Relaxed structures from a DFT study of these cases:
- bis(ethylbenzene)molybdenum adsorbed on a full inhibitor layer of trimethoxy(propyl)silane (bound by Si(nPr)(OMe)3 → SiC5H13O2* + CH2O* + ½ H2; 2.0 per nm²) on bare Mo(110)
- the reaction Mo(PhEt)2 → C16H19Mo* + H* (by C-H scission; Mo(PhEt)2 = bis(ethylbenzene)molybdenum) at a full inhibitor layer of trimethoxy(propyl)silane (bound by Si(nPr)(OMe)3 → SiC5H13O2* + CH2O* + ½ H2; 2.0 per nm²) on bare Mo(110)
- the reaction [C5H13O2Si]* + Mo(PhEt)2 → [C5H13O2Si]Mo(PhEt)* + PhEt (Mo(PhEt)2 = bis(ethylbenzene)molybdenum) at a full inhibitor layer of trimethoxy(propyl)silane (bound by Si(nPr)(OMe)3 → SiC5H13O2* + CH2O* + ½ H2; 2.0 per nm²) on bare Mo(110)
- bis(ethylbenzene)molybdenum adsorbed on a full inhibitor layer of trimethoxy(propyl)silane (bound by Si(nPr)(OMe)3 → SiC5H13O2* + CH2O* + ½ H2; 2.0 per nm²), less one molecule per cell, on bare Mo(110)
- the reaction Mo(PhEt)2 → C16H19Mo* + H* (by C-H scission; Mo(PhEt)2 = bis(ethylbenzene)molybdenum) at a full inhibitor layer of trimethoxy(propyl)silane (bound by Si(nPr)(OMe)3 → SiC5H13O2* + CH2O* + ½ H2; 2.0 per nm²), less one molecule per cell, on bare Mo(110)

They can include metastable forms and reference structures, such as a clean host or a free molecule. Learned potentials proposed many of the starting structures, and made any amorphous part.

A slab (C34H65Mo89O9Si3), relaxed in r2SCAN+rVV10 with the first 44 atoms held:
200
Lattice="12.9631 0 0 -6.1003 11.8623 0 0 0 32.5" pbc="T T F"
Mo 6.482 0 6
Mo 9.15 0.539 6
Mo 11.819 1.078 6
Mo 1.525 1.618 6
Mo 4.194 2.157 6
Mo 6.863 2.696 6
Mo 9.532 3.235 6
Mo -0.762 3.774 6
Mo 1.906 4.314 6
Mo 4.575 4.853 6
Mo 7.244 5.392 6
Mo -3.05 5.931 6
Mo -0.381 6.47 6
Mo 2.288 7.01 6
Mo 4.957 7.549 6
Mo 7.625 8.088 6
Mo -2.669 8.627 6
Mo 0 9.166 6
Mo 2.669 9.706 6
Mo 5.338 10.245 6
Mo -4.957 10.784 6
Mo -2.288 11.323 6
Mo 0 0 8.223
Mo 2.669 0.539 8.223
Mo 5.338 1.078 8.223
Mo 8.007 1.618 8.223
Mo 10.676 2.157 8.223
Mo 0.381 2.696 8.223
Mo 3.05 3.235 8.223
Mo 5.719 3.774 8.223
Mo 8.388 4.314 8.223
Mo -1.906 4.853 8.223
Mo 0.763 5.392 8.223
Mo 3.431 5.931 8.223
Mo 6.1 6.47 8.223
Mo 8.769 7.01 8.223
Mo -1.525 7.549 8.223
Mo 1.144 8.088 8.223
Mo 3.813 8.627 8.223
Mo 6.482 9.166 8.223
Mo -3.813 9.706 8.223
Mo -1.144 10.245 8.223
Mo 1.525 10.784 8.223
Mo 4.194 11.323 8.223
Mo 4.194 2.179 10.416
Mo 7.22 5.408 10.437
Mo -0.379 6.483 10.399
Mo 2.666 9.703 10.426
Mo -4.991 10.785 10.441
Mo -2.304 11.312 10.434
Mo 0.402 11.857 10.439
Mo 9.148 0.537 10.503
Mo 11.816 1.068 10.468
Mo 1.521 1.617 10.452
Mo 6.878 2.702 10.478
Mo 9.538 3.212 10.475
Mo -0.762 3.757 10.466
Mo 1.916 4.321 10.457
Mo 4.577 4.856 10.478
Mo 9.906 5.934 10.474
Mo 2.302 7.008 10.459
Mo 4.971 7.553 10.46
Mo 7.639 8.102 10.477
Mo -2.664 8.624 10.456
Mo 0.014 9.183 10.467
Mo 5.325 10.243 10.465
Mo 5.259 1.096 12.46
Mo 0.012 0.012 12.558
Mo 2.661 0.56 12.599
Mo 0.443 2.712 12.634
Mo 3.047 3.221 12.6
Mo 8.406 4.312 12.61
Mo -1.848 4.875 12.623
Mo 0.722 5.424 12.552
Mo 6.125 6.442 12.556
Mo -1.5 7.573 12.611
Mo 1.118 8.098 12.607
Mo 3.85 8.627 12.597
Mo -3.817 9.774 12.575
Mo 4.209 11.305 12.629
Mo 10.665 2.145 12.685
Mo 5.787 3.816 12.726
Mo 3.471 5.929 12.682
Mo 8.805 6.968 12.681
Mo 6.513 9.157 12.723
Mo -1.19 10.195 12.688
Mo 1.497 10.772 12.685
Mo 7.983 1.602 12.752
C 1.527 4.168 14.299
O 2.928 4.45 14.278
O -2.76 7.641 14.287
C -2.543 9.056 14.33
O 0.22 10.585 14.366
C 1.128 9.538 14.493
H 1.005 5.153 14.554
H 0.617 8.539 14.636
H -3.544 9.555 14.577
Si 5.811 1.704 14.778
Si 9.584 3.968 14.807
O 10.319 2.396 14.893
O 5.681 3.398 14.941
O -1.945 4.916 14.863
O 6.367 8.958 14.932
O 7.498 1.483 15.009
Si 4.645 8.966 14.979
H 1.277 3.509 15.142
H 3.05 0.611 15.209
H -1.915 9.335 15.183
H 1.846 9.707 15.298
H 8.981 0.205 15.617
H -0.679 6.347 15.584
H 4.551 6.641 15.579
H 2.181 7.414 15.639
H -0.75 2.49 15.744
H 11.412 0.904 15.764
O 4.281 10.362 15.849
C 11.256 1.977 15.886
H 3.128 2.214 15.899
C -1.206 5.461 15.945
H 7.586 5.948 15.871
H 7.575 10.305 15.936
C 8.109 0.704 16.035
H 5.748 5.125 16.032
H 8.107 8.599 15.957
C 7.243 9.264 16.008
C 3.373 1.165 16.107
C 5.377 4.109 16.134
C 4.256 7.524 16.157
C 4.886 0.993 16.264
H 4.3 4.133 16.287
H -0.475 4.735 16.316
H 9.169 6.44 16.35
H -0.973 11.79 16.355
H 1.311 11.813 16.41
C 8.834 4.309 16.508
H 2.62 5.229 16.615
C 8.357 5.76 16.628
C 2.788 7.378 16.551
H 8 3.621 16.674
H -1.869 5.749 16.763
H -0.147 8.268 16.77
H 8.416 1.362 16.855
H 10.864 2.189 16.886
H 5.865 3.634 16.989
H 6.729 9.109 16.96
H 1.493 0.799 17.127
H 4.896 7.529 17.053
H 5.218 1.471 17.194
H -2.592 7.973 17.242
H 2.476 8.231 17.167
C 2.566 0.67 17.298
H 9.575 4.096 17.292
C 2.465 6.08 17.279
C 4.368 10.52 17.251
H 5.279 11.064 17.524
H -3.341 11.473 17.481
H 1.423 6.069 17.611
C -0.616 8.811 17.583
H 3.508 11.102 17.603
H 4.366 9.561 17.778
C -1.998 8.645 17.851
C 7.842 6.11 18.018
H 7.467 7.135 18.064
H 2.831 1.214 18.21
H 3.107 5.943 18.156
H 1.216 9.811 18.172
H 7.028 5.443 18.317
C 0.157 9.69 18.379
H 6.882 0.955 18.759
H 8.638 6.017 18.762
C -2.595 9.356 18.919
H -0.41 5.192 19.108
H -3.648 9.218 19.139
C -0.424 10.397 19.464
H 5.449 1.29 19.729
C -1.811 10.222 19.722
C 6.472 0.91 19.769
H 1.651 6.386 19.811
Mo -0.848 8.173 19.771
C -0.456 5.921 19.91
H 2.649 8.826 19.864
H -2.589 5.68 20.24
C 0.72 6.598 20.315
H 1.432 10.978 20.33
C 0.399 11.338 20.299
H 7.059 1.575 20.405
C -1.687 6.193 20.55
H 3.477 7.421 20.534
H -2.268 10.749 20.553
C 3.04 8.389 20.786
H 3.847 9.024 21.155
H 0.026 11.318 21.328
C 0.689 7.558 21.361
C -1.736 7.148 21.594
C 1.937 8.262 21.83
C -0.554 7.823 21.993
H -2.677 7.369 22.084
H 1.65 9.255 22.187
H 2.329 7.729 22.706
H -0.6 8.56 22.787

A slab (C18H45Mo88O9Si3), relaxed in r2SCAN+rVV10 with the first 44 atoms held:
163
Lattice="12.9631 0 0 -6.1003 11.8623 0 0 0 27.5" pbc="T T F"
Mo 6.482 0 6
Mo 9.15 0.539 6
Mo 11.819 1.078 6
Mo 1.525 1.618 6
Mo 4.194 2.157 6
Mo 6.863 2.696 6
Mo 9.532 3.235 6
Mo -0.762 3.774 6
Mo 1.906 4.314 6
Mo 4.575 4.853 6
Mo 7.244 5.392 6
Mo -3.05 5.931 6
Mo -0.381 6.47 6
Mo 2.288 7.01 6
Mo 4.957 7.549 6
Mo 7.625 8.088 6
Mo -2.669 8.627 6
Mo 0 9.166 6
Mo 2.669 9.706 6
Mo 5.338 10.245 6
Mo -4.957 10.784 6
Mo -2.288 11.323 6
Mo 0 0 8.223
Mo 2.669 0.539 8.223
Mo 5.338 1.078 8.223
Mo 8.007 1.618 8.223
Mo 10.676 2.157 8.223
Mo 0.381 2.696 8.223
Mo 3.05 3.235 8.223
Mo 5.719 3.774 8.223
Mo 8.388 4.314 8.223
Mo -1.906 4.853 8.223
Mo 0.763 5.392 8.223
Mo 3.431 5.931 8.223
Mo 6.1 6.47 8.223
Mo 8.769 7.01 8.223
Mo -1.525 7.549 8.223
Mo 1.144 8.088 8.223
Mo 3.813 8.627 8.223
Mo 6.482 9.166 8.223
Mo -3.813 9.706 8.223
Mo -1.144 10.245 8.223
Mo 1.525 10.784 8.223
Mo 4.194 11.323 8.223
Mo 6.5 -0.001 10.447
Mo 4.194 2.176 10.424
Mo 7.22 5.407 10.433
Mo -0.377 6.484 10.397
Mo 2.667 9.705 10.424
Mo -4.992 10.784 10.443
Mo -2.3 11.313 10.437
Mo 9.149 0.537 10.502
Mo 11.815 1.068 10.47
Mo 1.521 1.617 10.453
Mo 6.875 2.698 10.478
Mo 9.538 3.211 10.474
Mo -0.762 3.758 10.465
Mo 1.916 4.319 10.457
Mo 4.574 4.856 10.474
Mo 9.906 5.934 10.47
Mo 2.301 7.008 10.458
Mo 4.972 7.553 10.457
Mo 7.639 8.103 10.476
Mo -2.665 8.625 10.455
Mo 0.015 9.185 10.466
Mo 5.324 10.245 10.468
Mo 5.241 1.105 12.498
Mo 0.727 5.426 12.546
Mo 0.015 0.01 12.561
Mo 2.655 0.555 12.598
Mo 0.451 2.71 12.636
Mo 3.045 3.218 12.616
Mo 8.418 4.318 12.604
Mo -1.845 4.875 12.615
Mo 6.122 6.446 12.555
Mo -1.497 7.571 12.601
Mo 1.119 8.102 12.609
Mo 3.847 8.623 12.592
Mo -3.817 9.775 12.584
Mo 4.21 11.303 12.639
Mo 7.985 1.605 12.75
Mo 10.662 2.146 12.687
Mo 5.789 3.814 12.705
Mo 3.472 5.934 12.677
Mo 8.802 6.965 12.673
Mo 6.513 9.151 12.723
Mo -1.195 10.198 12.69
Mo 1.502 10.777 12.68
C 1.54 4.176 14.304
O 2.937 4.468 14.277
O -2.767 7.614 14.266
C -2.538 9.023 14.334
O 0.218 10.612 14.348
H 1.012 5.162 14.543
C 1.118 9.554 14.493
H -3.532 9.528 14.589
H 0.602 8.569 14.674
Si 5.805 1.78 14.815
Si 9.601 4.004 14.808
O 10.337 2.428 14.891
O 5.79 3.495 14.888
O -1.921 4.94 14.854
O 6.326 8.861 14.93
O 7.499 1.512 14.983
Si 4.604 8.988 14.981
H 1.296 3.527 15.155
H -1.903 9.271 15.189
H 1.846 9.744 15.285
H 9.025 0.308 15.605
H -0.726 6.425 15.601
H 2.159 7.217 15.593
H -2.229 11.496 15.6
H 11.493 0.967 15.738
H -0.728 2.582 15.723
H 5.969 5.29 15.829
O 4.374 10.462 15.771
C 11.3 2.033 15.87
C -1.169 5.482 15.928
H 7.769 6.108 15.908
H 4.577 6.747 15.854
H 8.103 8.587 15.909
H 7.473 10.26 15.944
C 8.129 0.762 16.017
C 5.458 4.342 15.979
H 4.382 4.505 15.999
C 7.205 9.2 15.996
H -0.374 4.793 16.225
C 4.146 7.662 16.269
C 4.9 1.342 16.425
H 4.136 2.13 16.437
H 1.359 11.843 16.38
C 8.856 4.344 16.512
C 2.663 7.414 16.548
H 7.98 3.7 16.638
H 9.329 6.46 16.558
C -1.91 11.853 16.587
C 8.461 5.812 16.706
H -0.214 10.495 16.698
H 8.392 1.428 16.846
H -1.813 5.668 16.789
H 10.913 2.227 16.875
H 5.79 3.895 16.918
H 2.195 8.314 16.962
H 6.723 8.986 16.953
H 2.745 5.306 17.051
H 3.271 0.146 17.163
H 4.676 7.848 17.215
C 4.218 10.613 17.17
H 5.54 1.541 17.297
H 9.568 4.049 17.296
C -1.083 10.785 17.291
H 4.278 11.675 17.415
C 2.406 6.245 17.493
H -1.675 9.883 17.47
H 3.245 10.238 17.508
H 1.34 6.14 17.716
H 4.998 10.094 17.735
C 7.848 6.085 18.074
H 6.941 5.496 18.228
H 7.585 7.138 18.195
H -0.73 11.143 18.263
H 2.933 6.378 18.442
H 8.547 5.824 18.873

A slab (C34H65Mo89O9Si3), relaxed in r2SCAN+rVV10 with the first 44 atoms held:
200
Lattice="12.9631 0 0 -6.1003 11.8623 0 0 0 32.5" pbc="T T F"
Mo 6.482 0 6
Mo 9.15 0.539 6
Mo 11.819 1.078 6
Mo 1.525 1.618 6
Mo 4.194 2.157 6
Mo 6.863 2.696 6
Mo 9.532 3.235 6
Mo -0.762 3.774 6
Mo 1.906 4.314 6
Mo 4.575 4.853 6
Mo 7.244 5.392 6
Mo -3.05 5.931 6
Mo -0.381 6.47 6
Mo 2.288 7.01 6
Mo 4.957 7.549 6
Mo 7.625 8.088 6
Mo -2.669 8.627 6
Mo 0 9.166 6
Mo 2.669 9.706 6
Mo 5.338 10.245 6
Mo -4.957 10.784 6
Mo -2.288 11.323 6
Mo 0 0 8.223
Mo 2.669 0.539 8.223
Mo 5.338 1.078 8.223
Mo 8.007 1.618 8.223
Mo 10.676 2.157 8.223
Mo 0.381 2.696 8.223
Mo 3.05 3.235 8.223
Mo 5.719 3.774 8.223
Mo 8.388 4.314 8.223
Mo -1.906 4.853 8.223
Mo 0.763 5.392 8.223
Mo 3.431 5.931 8.223
Mo 6.1 6.47 8.223
Mo 8.769 7.01 8.223
Mo -1.525 7.549 8.223
Mo 1.144 8.088 8.223
Mo 3.813 8.627 8.223
Mo 6.482 9.166 8.223
Mo -3.813 9.706 8.223
Mo -1.144 10.245 8.223
Mo 1.525 10.784 8.223
Mo 4.194 11.323 8.223
Mo 4.195 2.184 10.412
Mo 7.213 5.41 10.426
Mo -0.383 6.477 10.388
Mo -2.673 8.615 10.442
Mo 2.668 9.704 10.419
Mo -2.301 11.312 10.443
Mo 0.402 11.86 10.443
Mo 9.152 0.538 10.49
Mo 11.82 1.072 10.501
Mo 1.513 1.608 10.477
Mo 6.875 2.7 10.472
Mo 9.54 3.204 10.472
Mo -0.762 3.76 10.467
Mo 1.907 4.315 10.457
Mo 4.574 4.862 10.472
Mo 9.903 5.932 10.464
Mo 2.302 7.005 10.455
Mo 4.966 7.559 10.451
Mo 7.632 8.102 10.473
Mo 0.01 9.182 10.456
Mo 5.34 10.256 10.486
Mo -4.992 10.772 10.45
Mo 5.259 1.115 12.476
Mo 0.723 5.412 12.55
Mo 2.722 0.575 12.577
Mo 3.046 3.227 12.618
Mo 8.372 4.342 12.578
Mo -1.845 4.858 12.604
Mo 6.106 6.451 12.556
Mo -1.517 7.567 12.586
Mo 1.116 8.084 12.58
Mo 3.839 8.626 12.606
Mo -3.813 9.72 12.58
Mo 4.196 11.303 12.628
Mo 0.008 0.101 12.734
Mo 10.594 2.158 12.664
Mo 0.484 2.692 12.716
Mo 5.788 3.814 12.712
Mo 3.484 5.939 12.671
Mo 8.796 6.959 12.676
Mo 6.479 9.131 12.715
Mo -1.184 10.159 12.674
Mo 1.514 10.777 12.654
Mo 7.987 1.6 12.77
H -4.509 11.187 13.618
C 1.579 4.268 14.312
O 2.979 4.522 14.277
O -2.754 7.542 14.275
C -2.507 8.941 14.348
O 0.239 10.55 14.308
C 1.143 9.497 14.447
H 1.07 5.283 14.514
H 0.629 8.507 14.627
H -3.495 9.45 14.59
C 0.246 1.301 14.726
Si 5.732 1.74 14.811
Si 9.481 4.139 14.8
O -1.964 4.95 14.823
H 12.425 0.532 14.913
H -0.326 2.231 14.883
O 10.064 2.523 14.933
O 5.683 3.441 14.903
O 6.327 8.909 14.938
O 7.421 1.456 14.999
Si 4.608 8.988 14.996
H 1.318 3.684 15.194
H -1.871 9.181 15.205
H 1.865 9.686 15.242
H -0.722 6.427 15.509
H -2.268 11.425 15.482
H 8.894 0.198 15.641
H 2.179 1.826 15.613
H 2.226 7.061 15.556
C 1.316 1.193 15.845
H 4.622 6.723 15.842
H 1.693 0.169 15.887
H 5.94 5.187 15.923
C -1.204 5.518 15.877
H 7.637 6.275 15.91
H 7.531 10.286 15.901
O 4.361 10.428 15.855
C 7.938 0.574 15.992
C 5.421 4.239 16.046
H 8.075 8.59 15.96
C 7.206 9.248 15.999
H 10.889 1.045 16.087
H 4.349 4.414 16.127
C 10.579 2.08 16.187
H -0.443 4.809 16.214
H -0.78 10.893 16.189
H 1.163 11.595 16.151
C 4.171 7.628 16.257
C 4.93 1.134 16.426
C -1.637 11.541 16.372
H 11.431 2.688 16.491
C 8.787 4.547 16.513
H 9.207 6.663 16.532
C 2.687 7.357 16.507
H 4.069 1.787 16.62
H 7.947 3.869 16.701
H -1.85 5.771 16.72
C 8.351 5.999 16.696
H 2.168 8.269 16.818
H 8.06 1.115 16.934
H 5.789 3.737 16.943
H 9.812 2.156 16.957
H 6.701 9.117 16.96
C 0.714 1.595 17.183
H 1.533 3.602 17.209
H 4.683 7.817 17.212
C 4.03 10.49 17.229
H 5.617 1.289 17.27
H 9.542 4.304 17.272
H 2.891 5.337 17.259
H 3.069 10.011 17.44
H -2.74 10.029 17.461
H 3.959 11.538 17.521
H 6.633 11.546 17.546
C 2.43 6.281 17.553
C -2.372 11.052 17.605
C 0.814 2.929 17.663
H 1.358 6.106 17.689
C -0.163 0.717 17.869
H 4.791 10.016 17.861
H -3.224 11.69 17.851
C 7.755 6.256 18.075
H 6.87 5.636 18.238
H 7.462 7.3 18.209
H 3.904 3.481 18.432
H 2.851 6.562 18.523
H -1.705 11.038 18.472
C -0.046 3.421 18.68
C 11.935 1.189 18.891
H 8.475 6.009 18.861
H 0.02 4.456 18.998
H 4.882 4.795 19.097
C -0.993 2.553 19.277
C 4.491 3.796 19.296
H 11.253 0.507 19.385
H 5.343 3.119 19.388
H 4.099 1.205 19.606
Mo 1.053 1.673 19.578
H 11.309 2.917 20.056
H -3.324 11.022 20.094
C 3.22 1.276 20.234
C 2.466 0.111 20.507
C 3.626 3.797 20.545
H 2.927 4.638 20.507
C 2.823 2.54 20.754
C 1.286 0.184 21.28
H 4.255 3.964 21.429
H -5.402 11.157 21.469
C 1.659 2.59 21.564
C 0.888 1.435 21.819
H 1.331 3.548 21.954
H -0.019 1.51 22.407

A slab (C34H65Mo89O9Si3), relaxed in r2SCAN+rVV10 with the first 44 atoms held:
200
Lattice="12.9631 0 0 -6.1003 11.8623 0 0 0 32.5" pbc="T T F"
Mo 6.482 0 6
Mo 9.15 0.539 6
Mo 11.819 1.078 6
Mo 1.525 1.618 6
Mo 4.194 2.157 6
Mo 6.863 2.696 6
Mo 9.532 3.235 6
Mo -0.762 3.774 6
Mo 1.906 4.314 6
Mo 4.575 4.853 6
Mo 7.244 5.392 6
Mo -3.05 5.931 6
Mo -0.381 6.47 6
Mo 2.288 7.01 6
Mo 4.957 7.549 6
Mo 7.625 8.088 6
Mo -2.669 8.627 6
Mo 0 9.166 6
Mo 2.669 9.706 6
Mo 5.338 10.245 6
Mo -4.957 10.784 6
Mo -2.288 11.323 6
Mo 0 0 8.223
Mo 2.669 0.539 8.223
Mo 5.338 1.078 8.223
Mo 8.007 1.618 8.223
Mo 10.676 2.157 8.223
Mo 0.381 2.696 8.223
Mo 3.05 3.235 8.223
Mo 5.719 3.774 8.223
Mo 8.388 4.314 8.223
Mo -1.906 4.853 8.223
Mo 0.763 5.392 8.223
Mo 3.431 5.931 8.223
Mo 6.1 6.47 8.223
Mo 8.769 7.01 8.223
Mo -1.525 7.549 8.223
Mo 1.144 8.088 8.223
Mo 3.813 8.627 8.223
Mo 6.482 9.166 8.223
Mo -3.813 9.706 8.223
Mo -1.144 10.245 8.223
Mo 1.525 10.784 8.223
Mo 4.194 11.323 8.223
Mo 4.188 2.167 10.432
Mo 7.216 5.404 10.436
Mo -0.387 6.485 10.388
Mo 2.297 7.006 10.442
Mo 4.965 7.542 10.444
Mo 2.66 9.707 10.405
Mo -2.281 11.316 10.444
Mo 6.495 0.003 10.452
Mo 9.156 0.537 10.491
Mo 11.829 1.081 10.481
Mo 1.529 1.617 10.474
Mo 6.873 2.696 10.482
Mo 9.544 3.211 10.471
Mo -0.759 3.767 10.459
Mo 1.914 4.321 10.458
Mo 4.582 4.86 10.475
Mo 9.902 5.934 10.473
Mo 7.629 8.099 10.479
Mo -2.668 8.631 10.454
Mo 0.012 9.184 10.457
Mo 5.328 10.244 10.458
Mo -4.975 10.799 10.456
Mo 5.24 1.096 12.52
Mo 0.732 5.434 12.536
Mo 3.081 3.284 12.612
Mo 8.414 4.313 12.609
Mo -1.841 4.862 12.614
Mo 6.113 6.451 12.587
Mo -1.502 7.574 12.588
Mo 1.099 8.097 12.587
Mo 3.817 8.615 12.553
Mo -3.794 9.763 12.584
Mo 4.218 11.287 12.617
Mo 6.861 11.83 12.622
Mo 2.627 0.627 12.675
Mo 8.009 1.6 12.73
Mo 10.671 2.146 12.661
Mo 0.498 2.732 12.694
Mo 5.798 3.798 12.723
Mo 3.482 5.953 12.678
Mo 8.812 6.948 12.662
Mo 6.5 9.116 12.684
Mo -1.198 10.19 12.692
Mo 1.503 10.778 12.658
H 7.603 10.289 13.666
C 1.566 4.298 14.309
O 2.968 4.545 14.294
O -2.756 7.593 14.263
C -2.498 8.996 14.369
O 0.263 10.594 14.353
C 1.001 0.977 14.456
H 1.055 5.314 14.5
C 1.152 9.525 14.457
H 0.524 1.981 14.633
H 0.627 8.543 14.638
H 0.117 0.304 14.675
H -3.46 9.51 14.661
Si 5.919 1.68 14.841
Si 9.568 3.996 14.819
O 6.213 8.339 14.833
O 7.638 1.48 14.933
O 10.316 2.433 14.865
O 5.79 3.391 14.932
O -1.97 4.954 14.851
Si 4.523 8.73 14.951
H 1.293 3.731 15.201
H -1.821 9.197 15.205
H 1.9 9.687 15.235
H 9.208 0.258 15.427
H 2.886 1.293 15.505
H -0.758 6.415 15.612
H 8.091 8.168 15.635
C 1.943 0.763 15.669
H 1.922 7.144 15.691
H -3.922 11.561 15.738
H 11.396 0.946 15.757
H 5.779 5.21 15.846
O 4.527 10.217 15.76
H -1.634 11.164 15.764
C 8.299 0.645 15.882
C 11.13 1.986 15.943
C -1.19 5.46 15.922
H 4.264 6.515 15.865
C 7.142 8.647 15.872
H 7.282 9.73 15.937
H -0.925 2.587 16.02
C 5.438 4.197 16.047
H 7.652 5.93 16.113
H 4.354 4.205 16.178
H -0.388 4.764 16.181
H 1.559 11.674 16.161
C 3.954 7.481 16.272
C 5.31 1.121 16.557
C 8.881 4.227 16.569
C 2.47 7.378 16.611
H 8.056 3.52 16.706
H 9.227 6.358 16.689
C -1.358 11.562 16.742
H 8.542 1.229 16.774
H 4.522 1.839 16.814
H -1.814 5.618 16.804
H 6.769 8.264 16.825
H 10.585 2.054 16.886
H 2.234 3.2 16.918
H 5.925 3.823 16.95
C 8.407 5.651 16.853
H 0.417 10.289 16.854
C 1.305 1.243 16.955
H 2.072 8.335 16.965
C 4.323 10.38 17.149
H 4.536 7.626 17.195
H 6.115 1.319 17.28
H 9.649 3.945 17.303
H 2.52 5.332 17.307
H 7.111 11.257 17.346
H -2.286 11.639 17.315
C 1.479 2.584 17.396
H 4.321 11.449 17.373
H 3.366 9.958 17.476
C -0.452 10.561 17.451
C 0.376 0.428 17.651
C 2.175 6.309 17.653
H -0.996 9.634 17.655
H 5.121 9.913 17.74
H 1.103 6.239 17.858
C 7.86 5.822 18.265
C 0.678 3.126 18.435
H 6.995 5.175 18.433
H -0.093 10.949 18.41
H 7.551 6.851 18.465
H 2.685 6.525 18.597
C -0.418 0.951 18.703
H 0.816 4.153 18.749
H 4.78 0.933 19.041
H 4.683 3.416 18.996
H 8.615 5.554 19.01
C -0.282 2.31 19.082
H 11.84 0.313 19.222
Mo 1.736 1.32 19.274
H -2.556 10.688 19.536
C 3.953 0.944 19.739
H -0.885 2.714 19.887
C 4.35 3.434 20.039
C -2.849 11.613 20.019
H 3.689 4.3 20.141
C 3.57 2.182 20.321
H 6.244 2.742 20.844
H 6.105 4.502 20.757
C -3.957 11.633 20.899
C 5.557 3.583 20.967
H -4.513 10.726 21.105
C 2.485 2.18 21.236
C 1.772 0.991 21.519
H 2.164 3.118 21.68
H 5.242 3.603 22.012
H 0.913 1.024 22.179

A slab (C18H45Mo88O9Si3), relaxed in r2SCAN+rVV10 with the first 44 atoms held:
163
Lattice="12.9631 0 0 -6.1003 11.8623 0 0 0 27.5" pbc="T T F"
Mo 6.482 0 6
Mo 9.15 0.539 6
Mo 11.819 1.078 6
Mo 1.525 1.618 6
Mo 4.194 2.157 6
Mo 6.863 2.696 6
Mo 9.532 3.235 6
Mo -0.762 3.774 6
Mo 1.906 4.314 6
Mo 4.575 4.853 6
Mo 7.244 5.392 6
Mo -3.05 5.931 6
Mo -0.381 6.47 6
Mo 2.288 7.01 6
Mo 4.957 7.549 6
Mo 7.625 8.088 6
Mo -2.669 8.627 6
Mo 0 9.166 6
Mo 2.669 9.706 6
Mo 5.338 10.245 6
Mo -4.957 10.784 6
Mo -2.288 11.323 6
Mo 0 0 8.223
Mo 2.669 0.539 8.223
Mo 5.338 1.078 8.223
Mo 8.007 1.618 8.223
Mo 10.676 2.157 8.223
Mo 0.381 2.696 8.223
Mo 3.05 3.235 8.223
Mo 5.719 3.774 8.223
Mo 8.388 4.314 8.223
Mo -1.906 4.853 8.223
Mo 0.763 5.392 8.223
Mo 3.431 5.931 8.223
Mo 6.1 6.47 8.223
Mo 8.769 7.01 8.223
Mo -1.525 7.549 8.223
Mo 1.144 8.088 8.223
Mo 3.813 8.627 8.223
Mo 6.482 9.166 8.223
Mo -3.813 9.706 8.223
Mo -1.144 10.245 8.223
Mo 1.525 10.784 8.223
Mo 4.194 11.323 8.223
Mo 4.193 2.176 10.423
Mo 7.219 5.407 10.432
Mo -0.378 6.484 10.397
Mo 2.668 9.705 10.424
Mo -4.992 10.784 10.442
Mo -2.3 11.312 10.437
Mo 0.4 11.86 10.446
Mo 9.149 0.537 10.503
Mo 11.815 1.068 10.47
Mo 1.522 1.617 10.453
Mo 6.877 2.697 10.479
Mo 9.538 3.212 10.472
Mo -0.762 3.757 10.465
Mo 1.916 4.319 10.458
Mo 4.574 4.856 10.474
Mo 9.906 5.933 10.469
Mo 2.301 7.009 10.459
Mo 4.973 7.553 10.457
Mo 7.64 8.102 10.478
Mo -2.665 8.625 10.453
Mo 0.016 9.185 10.466
Mo 5.326 10.245 10.467
Mo 5.24 1.105 12.495
Mo 0.725 5.425 12.547
Mo 0.01 0.009 12.561
Mo 2.656 0.556 12.598
Mo 0.449 2.711 12.636
Mo 3.042 3.222 12.617
Mo 8.415 4.32 12.607
Mo -1.847 4.872 12.617
Mo 6.121 6.446 12.555
Mo -1.498 7.572 12.599
Mo 1.119 8.101 12.609
Mo 3.845 8.624 12.589
Mo -3.817 9.774 12.586
Mo 4.21 11.302 12.643
Mo 7.983 1.609 12.749
Mo 10.66 2.149 12.684
Mo 5.787 3.816 12.704
Mo 3.473 5.934 12.677
Mo 8.802 6.964 12.672
Mo 6.518 9.156 12.721
Mo -1.194 10.194 12.687
Mo 1.504 10.776 12.68
C 1.541 4.179 14.305
O 2.937 4.471 14.28
O -2.769 7.611 14.264
C -2.537 9.021 14.332
O 0.212 10.614 14.344
H 1.011 5.165 14.542
C 1.113 9.557 14.493
H -3.528 9.529 14.589
H 0.6 8.571 14.673
Si 5.787 1.776 14.814
Si 9.595 3.997 14.811
O 10.331 2.421 14.891
O 5.773 3.492 14.885
O -1.927 4.934 14.857
O 6.326 8.854 14.923
O 7.481 1.505 14.981
Si 4.606 8.996 14.975
H 1.297 3.531 15.157
H -1.9 9.267 15.187
H 1.839 9.749 15.285
H 8.99 0.27 15.591
H -0.751 6.429 15.614
H 2.155 7.236 15.595
H -2.254 11.505 15.594
H 11.499 0.968 15.732
H -0.73 2.586 15.709
H 5.955 5.294 15.811
O 4.385 10.478 15.755
C 11.302 2.033 15.863
C -1.173 5.472 15.931
H 7.761 6.094 15.949
H 4.575 6.762 15.868
H 8.121 8.554 15.863
C 8.115 0.756 16.015
C 5.455 4.342 15.977
H 4.378 4.497 16.018
C 7.217 9.151 15.991
H 7.473 10.216 15.986
H -0.362 4.793 16.208
C 4.142 7.681 16.272
H 7.434 0 16.409
C 4.885 1.342 16.426
H 4.125 2.135 16.441
C 8.853 4.323 16.519
C 2.66 7.432 16.55
H 7.975 3.681 16.638
H 9.331 6.438 16.578
C -1.935 11.857 16.583
C 8.464 5.789 16.732
H -0.246 10.491 16.69
H 8.417 1.429 16.824
H -1.81 5.631 16.802
H 10.921 2.226 16.871
H 5.809 3.903 16.912
H 6.752 8.883 16.943
H 2.736 5.323 17.048
H 2.191 8.332 16.964
H 3.247 0.153 17.158
H 4.668 7.877 17.218
C 4.277 10.631 17.16
H 5.527 1.535 17.297
H 9.565 4.013 17.298
C -1.114 10.782 17.284
H 4.199 11.695 17.388
C 2.403 6.263 17.494
H -1.711 9.883 17.458
H 3.386 10.129 17.552
H 1.338 6.162 17.722
H 5.153 10.237 17.685
C 7.873 6.048 18.113
H 6.963 5.464 18.271
H 7.621 7.102 18.254
H -0.76 11.134 18.258
H 2.936 6.392 18.44
H 8.581 5.769 18.898
